Relaxed structures: C2/c Bi2Se3O10(100) on P2/c ScTaO4(110)

2 cells of Bi2Se3O10(100) on 3 of ScTaO4(110), with [010] along [1-10]; the film is strained by +0.4% and −4.7% in the plane and +2.7% along its normal. The learned potential PET-MAD placed the film on the substrate, for up to three pairs of terminations. DFT then relaxed up to 6 Å on each side of the interface, with the rest of the substrate held and the rest of the film rigid, and the same atoms of each slab alone.

The interface (24 Bi, 240 O, 30 Sc, 36 Se and 30 Ta atoms), relaxed in r2SCAN+rVV10:
360
Lattice="-0.1221 7.4342 0 -15.3253 0 0 0 0 56" pbc="T T F"
O -13.961 0.898 6.695
O -8.853 0.898 6.695
O -3.745 0.898 6.695
O -13.503 4.347 6.758
O -8.394 4.347 6.758
O -3.286 4.347 6.758
Sc -13.729 6.354 7.328
Sc -8.621 6.354 7.328
Sc -3.513 6.354 7.328
Ta -13.981 2.64 7.438
Ta -8.872 2.64 7.438
Ta -3.764 2.64 7.438
O -10.6 3.022 7.851
O -5.492 3.022 7.851
O -0.383 3.022 7.851
O -11.974 6.916 7.949
O -6.865 6.916 7.949
O -1.757 6.916 7.949
O -13.093 2.359 9.073
O -7.985 2.359 9.073
O -2.876 2.359 9.073
O -14.715 6.033 9.086
O -9.606 6.033 9.086
O -4.498 6.033 9.086
Sc -11.3 3.192 9.722
Sc -6.192 3.192 9.722
Sc -1.083 3.192 9.722
Ta -11.298 6.923 9.674
Ta -6.19 6.923 9.674
Ta -1.082 6.923 9.674
O -10.445 1.213 9.922
O -5.337 1.213 9.922
O -0.229 1.213 9.922
O -12.21 5.03 9.957
O -7.102 5.03 9.957
O -1.994 5.03 9.957
O -12.944 7.325 10.727
O -7.835 7.325 10.727
O -2.727 7.325 10.727
O -14.658 3.717 10.773
O -9.549 3.717 10.773
O -4.441 3.717 10.773
Sc -13.83 1.682 10.987
Sc -8.721 1.682 10.987
Sc -3.613 1.682 10.987
Ta -13.854 5.409 10.988
Ta -8.745 5.409 10.988
Ta -3.637 5.409 10.988
O -10.375 6.382 11.518
O -5.266 6.382 11.518
O -0.158 6.382 11.518
O -12.106 2.675 11.642
O -6.998 2.675 11.642
O -1.889 2.675 11.642
O -13.102 5.328 12.716
O -7.994 5.328 12.716
O -2.885 5.328 12.716
O -14.788 1.627 12.816
O -9.679 1.627 12.816
O -4.571 1.627 12.816
Ta -11.311 2.616 13.352
Ta -6.202 2.616 13.352
Ta -1.094 2.616 13.352
Sc -11.372 6.332 13.353
Sc -6.263 6.332 13.353
Sc -1.155 6.332 13.353
O -12.234 0.713 13.589
O -7.125 0.713 13.589
O -2.017 0.713 13.589
O -10.548 4.335 13.556
O -5.439 4.335 13.556
O -0.331 4.335 13.556
O -12.942 2.98 14.415
O -7.834 2.98 14.415
O -2.725 2.98 14.415
O -14.75 6.793 14.448
O -9.642 6.793 14.448
O -4.533 6.793 14.448
Ta -13.865 1.078 14.653
Ta -8.757 1.078 14.653
Ta -3.648 1.078 14.653
Sc -13.926 4.796 14.652
Sc -8.818 4.796 14.652
Sc -3.709 4.796 14.652
O -10.388 2.066 15.188
O -5.28 2.066 15.188
O -0.171 2.066 15.188
O -12.196 5.8 15.288
O -7.087 5.8 15.288
O -1.979 5.8 15.288
O -13.102 0.995 16.382
O -7.994 0.995 16.382
O -2.885 0.995 16.382
O -14.91 4.729 16.482
O -9.802 4.729 16.482
O -4.693 4.729 16.482
Sc -11.372 1.999 17.018
Sc -6.263 1.999 17.018
Sc -1.155 1.999 17.018
Ta -11.433 5.717 17.018
Ta -6.325 5.717 17.018
Ta -1.216 5.717 17.018
O -10.548 0.002 17.222
O -5.439 0.002 17.222
O -0.331 0.002 17.222
O -12.356 3.815 17.255
O -7.247 3.815 17.255
O -2.139 3.815 17.255
O -14.75 2.46 18.114
O -9.642 2.46 18.114
O -4.533 2.46 18.114
O -13.064 6.082 18.081
O -7.956 6.082 18.081
O -2.848 6.082 18.081
Sc -13.926 0.463 18.318
Sc -8.818 0.463 18.318
Sc -3.709 0.463 18.318
Ta -13.987 4.179 18.319
Ta -8.879 4.179 18.319
Ta -3.77 4.179 18.319
O -10.51 5.168 18.854
O -5.402 5.168 18.854
O -0.293 5.168 18.854
O -12.196 1.467 18.954
O -7.087 1.467 18.954
O -1.979 1.467 18.954
O -13.21 4.107 20.032
O -8.069 4.11 20.019
O -2.999 4.109 20.039
O -9.8 0.433 20.15
O -4.699 0.387 20.143
O -14.913 0.399 20.176
Ta -11.456 1.374 20.691
Ta -6.302 1.367 20.666
Ta -1.231 1.352 20.686
Sc -11.493 5.101 20.673
Sc -6.347 5.146 20.666
Sc -1.258 5.074 20.703
O -0.433 3.048 20.902
O -10.654 3.075 20.876
O -5.564 3.095 20.874
O -12.477 6.896 20.942
O -7.367 6.916 20.932
O -2.249 6.88 20.95
O -13.089 1.748 21.729
O -2.871 1.744 21.71
O -9.761 5.566 21.71
O -7.902 1.737 21.824
O -14.864 5.562 21.79
O -4.645 5.575 21.796
Sc -8.894 3.563 21.893
Sc -3.835 3.566 21.948
Sc -14.009 3.582 21.963
Ta -14.117 7.291 22.025
Ta -9.036 7.278 21.981
Ta -3.857 7.292 22.058
O -5.391 0.843 22.549
O -10.561 0.787 22.568
O -2.062 4.369 22.602
O -12.236 4.455 22.604
O -7.159 4.552 22.57
O -0.354 0.704 22.652
O -9.594 3.739 23.731
O -8.375 7.199 23.718
O -13.365 7.295 23.73
O -3.092 7.27 23.726
O -14.797 3.578 23.78
O -4.656 3.63 23.832
Sc -6.639 0.762 24.154
Ta -1.19 3.982 24.228
Ta -11.28 4.219 24.206
Ta -6.329 4.224 24.192
Sc -11.502 0.495 24.418
Sc -1.231 0.33 24.506
O -5.8 6.245 24.599
O -7.052 2.613 24.731
O -11.055 5.949 24.91
O -1.687 2.323 24.995
O -11.7 2.551 24.992
O -1.245 5.634 25.071
O -13.695 5.212 25.763
O -6.897 4.817 26.168
O -15.062 0.175 26.29
O -6.507 0.362 26.318
O -12.398 0.232 26.389
Se -5.972 6.252 26.368
Se -13.823 6.666 26.446
O -4.354 5.938 26.675
O -1.834 1.105 27.809
O -9.445 1.244 27.887
Se -3.371 1.771 28.025
Se -14.875 2.959 28.01
Se -7.18 2.954 28.015
Se -11.025 1.79 28.065
O -13.919 6.323 28.126
O -13.245 3.376 28.204
O -6.294 6.193 28.176
O -5.552 3.378 28.259
Bi -12.063 5.097 28.933
Bi -4.472 5.231 28.898
O -8.047 4.077 28.958
O -0.36 4.107 28.966
Bi -8.19 7.16 29.047
Bi -0.644 7.161 28.988
O -4.093 0.59 29.057
O -11.655 0.616 29.154
O -14.822 1.659 29.21
O -3.107 2.99 29.232
O -7.116 1.669 29.281
O -10.855 3.087 29.294
O -10.206 5.449 30.562
O -2.423 5.493 30.589
O -13.094 4.607 30.741
O -14.16 7.042 30.73
O -6.486 7.041 30.731
O -9.199 0.496 30.901
O -1.563 0.55 30.852
Bi -12.763 1.438 30.928
Bi -5.109 1.447 30.899
Bi -9.027 3.479 30.911
Bi -1.38 3.498 30.931
O -5.5 4.569 30.858
O -7.894 5.235 31.724
O -4.045 7.15 31.741
O -0.12 5.17 31.819
Se -13.873 5.718 31.836
Se -10.081 6.718 31.814
Se -2.398 6.763 31.814
O -11.714 7.173 31.779
Se -6.272 5.684 31.862
O -11.065 2.435 32.296
O -3.402 2.435 32.296
O -14.899 2.541 32.27
O -7.237 2.541 32.27
O -13.414 0.815 33.395
O -5.751 0.815 33.395
O -9.698 4.295 33.412
O -2.035 4.295 33.412
Se -14.806 1.638 33.655
Se -7.144 1.638 33.655
Se -11.011 3.344 33.68
Se -3.349 3.344 33.68
O -8.463 0.693 33.924
O -0.8 0.693 33.924
O -12.407 4.164 33.939
O -4.744 4.164 33.939
O -14.75 2.549 35.039
O -7.087 2.549 35.039
O -10.916 2.442 35.067
O -3.253 2.442 35.067
Se -8.219 5.654 35.523
Se -0.556 5.654 35.523
Se -12.066 6.746 35.507
Se -4.403 6.746 35.507
O -10.447 7.209 35.486
O -2.784 7.209 35.486
O -14.239 5.28 35.568
O -6.577 5.28 35.568
Bi -9.139 1.436 36.399
Bi -1.476 1.436 36.399
Bi -13.015 3.555 36.395
Bi -5.352 3.555 36.395
O -12.646 0.504 36.506
O -4.983 0.504 36.506
O -8.927 4.438 36.494
O -1.265 4.438 36.494
O -11.885 5.479 36.734
O -4.223 5.479 36.734
O -8.134 6.927 36.769
O -0.472 6.927 36.769
O -14.831 1.783 38.02
O -7.168 1.783 38.02
O -11.088 3.22 38.059
O -3.425 3.22 38.059
O -10.199 0.763 38.285
O -2.537 0.763 38.285
O -14.05 4.269 38.297
O -6.387 4.269 38.297
Bi -9.959 5.141 38.397
Bi -2.296 5.141 38.397
Bi -13.834 7.27 38.388
Bi -6.172 7.27 38.388
O -8.733 3.417 39.226
O -1.07 3.417 39.226
O -12.52 1.488 39.314
O -4.857 1.488 39.314
Se -10.903 1.95 39.287
Se -3.24 1.95 39.287
Se -14.752 3.052 39.269
Se -7.089 3.052 39.269
O -12.06 6.258 39.73
O -4.397 6.258 39.73
O -8.226 6.152 39.757
O -0.563 6.152 39.757
O -14.399 0.578 40.873
O -6.736 0.578 40.873
O -10.574 4.532 40.855
O -2.911 4.532 40.855
Se -11.967 5.355 41.115
Se -4.304 5.355 41.115
Se -8.172 7.061 41.141
Se -0.509 7.061 41.141
O -9.445 0.447 41.399
O -1.783 0.447 41.399
O -13.286 4.41 41.384
O -5.623 4.41 41.384
O -8.076 6.159 42.527
O -0.414 6.159 42.527
O -11.91 6.266 42.499
O -4.248 6.266 42.499
O -11.253 1.558 43.035
O -3.59 1.558 43.035
Se -12.907 1.959 43.032
Se -5.244 1.959 43.032
Se -9.069 2.998 43.011
Se -1.407 2.998 43.011
O -15.145 3.522 43.08
O -7.482 3.522 43.08
Bi -10.206 7.271 43.848
Bi -2.543 7.271 43.848
Bi -13.927 5.237 43.886
Bi -6.265 5.237 43.886
O -13.587 0.753 43.991
O -5.924 0.753 43.991
O -8.814 1.653 44.082
O -1.151 1.653 44.082
O -9.847 4.11 44.1
O -2.184 4.11 44.1
O -12.77 3.281 44.226
O -5.107 3.281 44.226
O -12.047 5.702 45.48
O -4.384 5.702 45.48
O -8.142 6.996 45.546
O -0.48 6.996 45.546
O -11.079 0.715 45.703
O -3.416 0.715 45.703
Bi -10.935 3.609 45.874
Bi -3.272 3.609 45.874
O -14.89 4.584 45.853
O -7.228 4.584 45.853
Bi -14.746 1.498 45.951
Bi -7.084 1.498 45.951
O -9.113 2.568 46.692
O -1.451 2.568 46.692
O -9.704 5.305 46.671
O -2.041 5.305 46.671
Se -11.856 6.954 46.738
Se -4.194 6.954 46.738
Se -8.073 5.727 46.792
Se -0.41 5.727 46.792
O -13.316 0.026 46.93
O -5.653 0.026 46.93
O -7.824 0.981 48.126
O -0.161 0.981 48.126
Se -9.1 2.046 48.358
Se -1.437 2.046 48.358
O -10.524 1.333 48.639
O -2.861 1.333 48.639
O -8.72 3.312 49.269
O -1.057 3.312 49.269

The strained slab of C2/c Bi2Se3O10(100) alone (24 Bi, 120 O and 36 Se atoms), relaxed in r2SCAN+rVV10:
180
Lattice="-0.1221 7.4342 0 -15.3253 0 0 0 0 38.4" pbc="T T F"
O -6.483 5.813 7.201
O -14.223 5.336 7.528
O -5.314 0.768 8.135
O -12.416 7.329 8.147
Se -5.614 6.604 8.28
Se -13.854 6.632 8.393
O -15.004 0.279 8.584
O -4.157 5.837 8.678
O -1.799 1.419 9.843
O -9.426 1.096 9.861
Se -14.845 2.967 9.928
O -6.361 6.344 9.857
Se -11.006 1.673 10.019
Se -3.399 1.943 9.955
Se -7.226 2.927 9.985
O -13.199 3.377 10.034
O -5.641 3.473 10.088
O -13.866 6.141 10.077
Bi -0.607 7.253 10.739
Bi -12.069 5.086 10.848
O -8.081 4.073 10.913
O -0.32 4.1 10.907
Bi -4.53 5.256 10.883
O -4.069 0.736 10.977
O -11.702 0.505 11.065
O -14.737 1.679 11.15
Bi -8.207 7.097 11.063
O -7.112 1.654 11.217
O -10.845 2.94 11.242
O -3.231 3.213 11.17
O -10.194 5.442 12.541
O -2.431 5.498 12.461
O -13.097 4.585 12.65
O -6.401 6.937 12.592
O -1.585 0.583 12.724
O -14.167 7.025 12.661
Bi -1.391 3.521 12.825
O -9.194 0.486 12.882
Bi -12.79 1.408 12.868
Bi -5.088 1.417 12.883
Bi -9.057 3.471 12.9
O -5.532 4.453 12.852
O -7.89 5.231 13.711
Se -13.881 5.696 13.749
Se -2.36 6.784 13.677
O -4.032 7.13 13.658
O -11.715 7.162 13.745
O -0.127 5.143 13.751
Se -6.253 5.628 13.818
Se -10.09 6.706 13.799
O -11.079 2.414 14.242
O -3.417 2.414 14.242
O -14.914 2.52 14.215
O -7.251 2.52 14.215
O -13.428 0.794 15.34
O -5.765 0.794 15.34
O -9.712 4.274 15.357
O -2.049 4.274 15.357
Se -14.821 1.618 15.6
Se -7.158 1.618 15.6
Se -11.025 3.323 15.625
Se -3.363 3.323 15.625
O -8.477 0.673 15.869
O -0.814 0.673 15.869
O -12.421 4.144 15.884
O -4.758 4.144 15.884
O -10.93 2.421 17.012
O -3.267 2.421 17.012
O -14.764 2.529 16.984
O -7.101 2.529 16.984
O -10.461 7.188 17.431
O -2.798 7.188 17.431
O -14.253 5.259 17.513
O -6.591 5.259 17.513
Se -8.233 5.633 17.468
Se -0.57 5.633 17.468
Se -12.08 6.725 17.452
Se -4.417 6.725 17.452
Bi -9.153 1.416 18.344
Bi -1.491 1.416 18.344
Bi -13.029 3.535 18.34
Bi -5.366 3.535 18.34
O -8.941 4.418 18.44
O -1.279 4.418 18.44
O -12.66 0.484 18.451
O -4.997 0.484 18.451
O -11.899 5.459 18.679
O -4.237 5.459 18.679
O -8.149 6.907 18.714
O -0.486 6.907 18.714
O -14.845 1.762 19.965
O -7.183 1.762 19.965
O -11.102 3.199 20.005
O -3.439 3.199 20.005
O -10.214 0.742 20.23
O -2.551 0.742 20.23
O -14.064 4.249 20.243
O -6.401 4.249 20.243
Bi -9.973 5.121 20.343
Bi -2.311 5.121 20.343
Bi -13.848 7.25 20.334
Bi -6.186 7.25 20.334
Se -10.917 1.93 21.232
Se -3.254 1.93 21.232
Se -14.766 3.032 21.215
Se -7.103 3.032 21.215
O -8.747 3.396 21.172
O -1.084 3.396 21.172
O -12.534 1.467 21.26
O -4.871 1.467 21.26
O -8.24 6.131 21.702
O -0.577 6.131 21.702
O -12.074 6.237 21.676
O -4.411 6.237 21.676
O -14.413 0.557 22.818
O -6.75 0.557 22.818
O -10.588 4.511 22.8
O -2.926 4.511 22.8
Se -11.981 5.335 23.061
Se -4.318 5.335 23.061
Se -8.186 7.04 23.086
Se -0.523 7.04 23.086
O -9.459 0.427 23.345
O -1.797 0.427 23.345
O -13.3 4.39 23.329
O -5.637 4.39 23.329
O -11.924 6.246 24.445
O -4.262 6.246 24.445
O -8.09 6.138 24.472
O -0.428 6.138 24.472
O -11.267 1.538 24.981
O -3.604 1.538 24.981
Se -12.921 1.939 24.978
Se -5.258 1.939 24.978
Se -9.083 2.978 24.956
Se -1.421 2.978 24.956
O -15.159 3.502 25.026
O -7.497 3.502 25.026
Bi -13.941 5.217 25.831
Bi -6.279 5.217 25.831
Bi -10.22 7.25 25.793
Bi -2.558 7.25 25.793
O -13.601 0.733 25.936
O -5.938 0.733 25.936
O -8.828 1.633 26.027
O -1.165 1.633 26.027
O -9.861 4.089 26.045
O -2.198 4.089 26.045
O -12.784 3.261 26.171
O -5.121 3.261 26.171
O -12.061 5.681 27.425
O -4.398 5.681 27.425
O -8.156 6.975 27.491
O -0.494 6.975 27.491
O -11.093 0.695 27.648
O -3.43 0.695 27.648
Bi -10.949 3.589 27.82
Bi -3.286 3.589 27.82
O -14.904 4.563 27.798
O -7.242 4.563 27.798
Bi -14.76 1.477 27.896
Bi -7.098 1.477 27.896
O -9.127 2.547 28.637
O -1.465 2.547 28.637
O -9.718 5.285 28.616
O -2.055 5.285 28.616
Se -8.087 5.707 28.737
Se -0.424 5.707 28.737
Se -11.871 6.934 28.683
Se -4.208 6.934 28.683
O -13.33 0.005 28.875
O -5.668 0.005 28.875
O -7.838 0.961 30.072
O -0.175 0.961 30.072
Se -9.114 2.026 30.303
Se -1.451 2.026 30.303
O -10.538 1.313 30.584
O -2.875 1.313 30.584
O -8.734 3.292 31.214
O -1.071 3.292 31.214
